Relaxed structures: NbVO5

In NbVO5, one V atom in 4 was replaced by Mg, Mn or In. All runs used one cell of 28 atoms, in which the atoms and the lattice relaxed.

Mg substituting for V in NbVO5 (Pnma), 1 in 4, spin-polarized, relaxed in r2SCAN:
28
Lattice="0 5.5822 0 0.0122 0 7.0935 12.1064 0 0.0216" pbc="T T T"
O 12.043 2.803 0.075
V 7.897 4.187 0.123
O 12.043 5.571 0.075
O 2.388 1.396 0.478
O 7.552 0.019 1.097
Nb 0.719 1.396 1.113
O 5.693 1.396 1.061
O 7.552 2.772 1.097
O 11.108 1.396 2.358
Nb 6.947 1.396 2.642
O 1.275 2.817 2.554
O 1.275 5.556 2.554
V 1.745 4.187 3.376
O 3.528 4.187 3.444
O 6.099 0.01 3.523
O 8.625 1.396 3.496
O 6.099 2.781 3.523
V 10.358 1.396 3.841
Nb 5.088 4.187 4.511
O 10.751 2.794 4.709
O 10.751 5.579 4.709
O 1.029 4.187 4.943
O 4.516 2.938 5.798
O 4.516 5.436 5.798
O 6.956 4.187 5.871
Nb 11.454 4.187 6.042
O 9.574 4.187 6.823
Mg 4.173 1.396 6.907

Mg substituting for V in NbVO5 (Pnma), 1 in 4, spin-polarized, relaxed in PBEsol:
28
Lattice="0 5.5875 0 -0.0294 0 7.066 12.166 0 -0.0495" pbc="T T T"
O 12.082 2.806 -0.001
O 12.082 5.575 -0.001
V 7.957 4.191 0.125
O 2.353 1.397 0.384
Nb 0.723 1.397 1.107
O 5.553 1.397 1.146
O 7.633 2.803 1.072
O 7.633 5.578 1.072
O 11.178 1.397 2.284
Nb 6.92 1.397 2.528
O 1.304 2.818 2.502
O 1.304 5.563 2.502
O 8.665 1.397 3.356
V 1.746 4.191 3.362
O 6.151 2.802 3.467
O 3.5 4.191 3.526
O 6.151 5.579 3.467
V 10.359 1.397 3.733
O 10.746 2.796 4.625
Nb 5.13 4.191 4.563
O 10.746 5.585 4.625
O 0.95 4.191 4.887
O 4.597 2.849 5.714
O 4.597 5.533 5.714
O 6.89 4.191 5.856
Nb 11.433 4.191 5.931
O 9.587 4.191 6.705
Mg 4.134 1.397 6.863

Mg substituting for V in NbVO5 (Pnma), 1 in 4, spin-polarized, relaxed in r2SCAN+rVV10:
28
Lattice="0 5.5699 0 -0.0112 0 7.055 12.0571 0 -0.0183" pbc="T T T"
O 11.999 2.795 0.047
O 11.999 5.56 0.047
V 7.871 4.177 0.087
O 2.388 1.392 0.519
O 5.689 1.392 1
O 7.54 0.021 1.066
Nb 0.712 1.392 1.136
O 7.54 2.764 1.066
O 10.991 1.392 2.261
Nb 6.919 1.392 2.603
O 1.213 2.803 2.583
O 1.213 5.552 2.583
V 1.72 4.177 3.379
O 3.5 4.177 3.365
O 6.052 0.01 3.465
O 8.567 1.392 3.51
O 6.052 2.775 3.465
V 10.312 1.392 3.774
Nb 5.049 4.177 4.455
O 10.74 2.794 4.621
O 10.74 5.56 4.621
O 1.07 4.177 4.968
O 4.45 2.931 5.734
O 4.45 5.423 5.734
O 6.892 4.177 5.805
Nb 11.407 4.177 5.973
O 9.517 4.177 6.728
Mg 4.118 1.392 6.845

Mn substituting for V in NbVO5 (Pnma), 1 in 4, spin-polarized, relaxed in r2SCAN:
28
Lattice="0 5.551 0 0.0209 0 6.9617 11.8556 0 0.0356" pbc="T T T"
O 2.456 1.388 0.148
V 7.746 4.163 0.228
Nb 0.739 1.388 1.072
O 7.339 2.779 1.101
O 7.339 5.548 1.101
O 4.94 1.388 1.299
O 10.997 1.388 2.285
Nb 6.601 1.388 2.404
O 1.524 2.781 2.352
O 1.524 5.546 2.352
O 8.35 1.388 3.259
V 1.853 4.163 3.259
O 5.92 2.777 3.519
O 5.92 5.55 3.519
V 10.028 1.388 3.706
O 3.51 4.163 3.737
O 10.362 0.009 4.614
O 10.362 2.766 4.614
Nb 5.25 4.163 4.619
O 0.889 4.163 4.672
O 6.907 4.163 5.716
O 4.515 0.01 5.944
O 4.515 2.766 5.944
Nb 11.171 4.163 5.908
Mn 4.144 1.388 6.788
O 9.461 4.163 6.848
O 0.037 0.001 6.941
O 0.037 2.774 6.941

Mn substituting for V in NbVO5 (Pnma), 1 in 4, spin-polarized, relaxed in PBEsol:
28
Lattice="0 5.5456 0 0.0137 0 6.9658 11.8534 0 0.0235" pbc="T T T"
O 2.467 1.386 0.18
V 7.749 4.159 0.231
Nb 0.731 1.386 1.081
O 7.36 2.776 1.115
O 7.36 5.542 1.115
O 4.98 1.386 1.257
O 10.994 1.386 2.273
Nb 6.602 1.386 2.398
O 1.515 2.775 2.352
O 1.515 5.543 2.352
O 8.349 1.386 3.259
V 1.842 4.159 3.259
O 5.912 2.774 3.514
O 5.912 5.545 3.514
V 10.027 1.386 3.698
O 3.498 4.159 3.738
O 10.363 0.008 4.606
O 10.363 2.765 4.606
Nb 5.241 4.159 4.614
O 0.878 4.159 4.673
O 6.863 4.159 5.743
O 4.486 0.014 5.921
O 4.486 2.758 5.921
Nb 11.165 4.159 5.895
Mn 4.13 1.386 6.777
O 9.448 4.159 6.815
O 0.033 0.001 6.944
O 0.033 2.772 6.944

Mn substituting for V in NbVO5 (Pnma), 1 in 4, spin-polarized, relaxed in r2SCAN+rVV10:
28
Lattice="0 5.5401 0 0.043 0 6.9262 11.8185 0 0.0732" pbc="T T T"
O 2.443 1.385 0.079
V 7.712 4.155 0.23
O 7.255 0.004 1.073
Nb 0.755 1.385 1.061
O 7.255 2.766 1.073
O 4.848 1.385 1.37
O 11.006 1.385 2.345
O 1.582 2.773 2.314
O 1.582 5.537 2.314
Nb 6.571 1.385 2.404
O 8.334 1.385 3.227
V 1.877 4.155 3.233
O 5.908 2.771 3.518
O 5.908 5.539 3.518
V 9.992 1.385 3.734
O 3.511 4.155 3.775
O 0.862 4.155 4.611
Nb 5.263 4.155 4.636
O 10.292 0.008 4.653
O 10.292 2.763 4.653
O 6.983 4.155 5.642
Nb 11.141 4.155 5.921
O 4.583 0.001 5.972
O 4.583 2.769 5.972
Mn 4.164 1.385 6.788
O 0.061 0.002 6.904
O 0.061 2.768 6.904
O 9.462 4.155 6.918

Mn substituting for V in NbVO5 (Pnma), 1 in 4, spin-polarized, relaxed in HSE06:
28
Lattice="0 5.5269 0 0.0134 0 6.9417 11.8091 0 0.0228" pbc="T T T"
O 2.451 1.382 0.187
V 7.715 4.145 0.223
Nb 0.738 1.382 1.064
O 7.338 2.776 1.104
O 7.338 5.514 1.104
O 4.962 1.382 1.262
O 10.961 1.382 2.273
Nb 6.584 1.382 2.392
O 1.504 2.778 2.354
O 1.504 5.513 2.354
O 8.318 1.382 3.238
V 1.832 4.145 3.253
O 5.897 2.764 3.503
O 5.897 5.526 3.503
V 9.995 1.382 3.68
O 3.488 4.145 3.722
O 10.326 0.018 4.582
O 10.326 2.745 4.582
Nb 5.219 4.145 4.579
O 0.874 4.145 4.657
O 6.83 4.145 5.727
O 4.46 0.016 5.908
O 4.46 2.747 5.908
Nb 11.123 4.145 5.883
Mn 4.122 1.382 6.755
O 9.406 4.145 6.777
O 0.027 0.001 6.924
O 0.027 2.763 6.924

In substituting for V in NbVO5 (Pnma), 1 in 4, spin-polarized, relaxed in r2SCAN:
28
Lattice="0 5.5943 0 -0.0182 0 7.1047 12.1792 0 -0.0307" pbc="T T T"
V 8.062 4.196 0.251
O 2.289 1.399 0.388
Nb 0.615 1.399 1.08
O 7.758 2.817 1.162
O 7.758 5.575 1.162
O 5.445 1.399 1.421
O 11.12 1.399 2.218
O 1.264 2.832 2.49
O 1.264 5.559 2.49
Nb 6.871 1.399 2.573
V 1.762 4.196 3.323
O 8.687 1.399 3.436
O 3.569 4.196 3.367
O 6.251 2.814 3.642
O 6.251 5.577 3.642
V 10.364 1.399 3.723
Nb 5.128 4.196 4.449
O 10.809 2.798 4.599
O 10.809 5.593 4.599
O 1.024 4.196 4.869
O 4.495 2.934 5.716
O 4.495 5.457 5.716
Nb 11.448 4.196 5.906
O 6.873 4.196 6.053
O 9.659 4.196 6.718
In 4.194 1.399 6.985
O 12.075 2.811 7.066
O 12.075 5.58 7.066

In substituting for V in NbVO5 (Pnma), 1 in 4, spin-polarized, relaxed in PBEsol:
28
Lattice="0 5.6073 0 -0.0293 0 7.1054 12.1467 0 -0.0499" pbc="T T T"
O 12.041 2.818 -0.021
O 12.041 5.593 -0.021
V 7.973 4.206 0.177
O 2.269 1.402 0.349
Nb 0.623 1.402 1.105
O 7.681 2.828 1.135
O 7.681 5.583 1.135
O 5.376 1.402 1.427
O 11.149 1.402 2.264
Nb 6.87 1.402 2.51
O 1.305 2.837 2.481
O 1.305 5.574 2.481
V 1.77 4.206 3.342
O 8.674 1.402 3.374
O 3.543 4.206 3.453
O 6.266 2.833 3.58
O 6.266 5.578 3.58
V 10.336 1.402 3.744
Nb 5.16 4.206 4.533
O 10.739 0 4.627
O 10.739 2.804 4.627
O 0.959 4.206 4.866
O 4.529 2.876 5.655
O 4.529 5.535 5.655
Nb 11.394 4.206 5.928
O 6.847 4.206 5.987
O 9.591 4.206 6.7
In 4.164 1.402 6.952

In substituting for V in NbVO5 (Pnma), 1 in 4, spin-polarized, relaxed in r2SCAN+rVV10:
28
Lattice="0 5.5808 0 -0.0355 0 7.0694 12.1278 0 -0.0604" pbc="T T T"
V 8.033 4.186 0.226
O 2.285 1.395 0.423
Nb 0.606 1.395 1.097
O 7.751 2.807 1.148
O 7.751 5.565 1.148
O 5.436 1.395 1.381
O 11.006 1.395 2.132
Nb 6.851 1.395 2.545
O 1.21 2.819 2.514
O 1.21 5.552 2.514
V 1.744 4.186 3.321
O 3.549 4.186 3.285
O 8.637 1.395 3.456
O 6.22 2.808 3.611
O 6.22 5.563 3.611
V 10.323 1.395 3.666
Nb 5.09 4.186 4.397
O 10.803 2.797 4.52
O 10.803 5.575 4.52
O 1.065 4.186 4.888
O 4.417 2.929 5.651
O 4.417 5.442 5.651
Nb 11.401 4.186 5.844
O 6.795 4.186 6.022
O 9.595 4.186 6.624
In 4.152 1.395 6.924
O 12.008 2.805 7.008
O 12.008 5.567 7.008

In substituting for V in NbVO5 (Pnma), 1 in 4, spin-polarized, relaxed in HSE06:
28
Lattice="0 5.5554 0 0.0244 0 7.0908 12.207 0 0.0424" pbc="T T T"
V 8.135 4.167 0.342
O 2.263 1.389 0.351
Nb 0.584 1.389 1.029
O 7.791 2.802 1.206
O 7.791 5.532 1.206
O 5.496 1.389 1.435
O 11.225 1.389 2.342
O 1.337 2.824 2.454
O 1.337 5.509 2.454
Nb 6.907 1.389 2.587
V 1.784 4.167 3.289
O 8.716 1.389 3.434
O 3.606 4.167 3.413
O 6.245 2.778 3.67
O 6.245 5.555 3.67
V 10.38 1.389 3.797
Nb 5.168 4.167 4.424
O 10.781 0.004 4.681
O 10.781 2.774 4.681
O 0.988 4.167 4.814
O 4.564 2.989 5.821
O 4.564 5.344 5.821
Nb 11.523 4.167 5.945
O 7.017 4.167 6.031
O 9.753 4.167 6.838
In 4.219 1.389 7.049
O 12.136 2.794 7.108
O 12.136 5.539 7.108
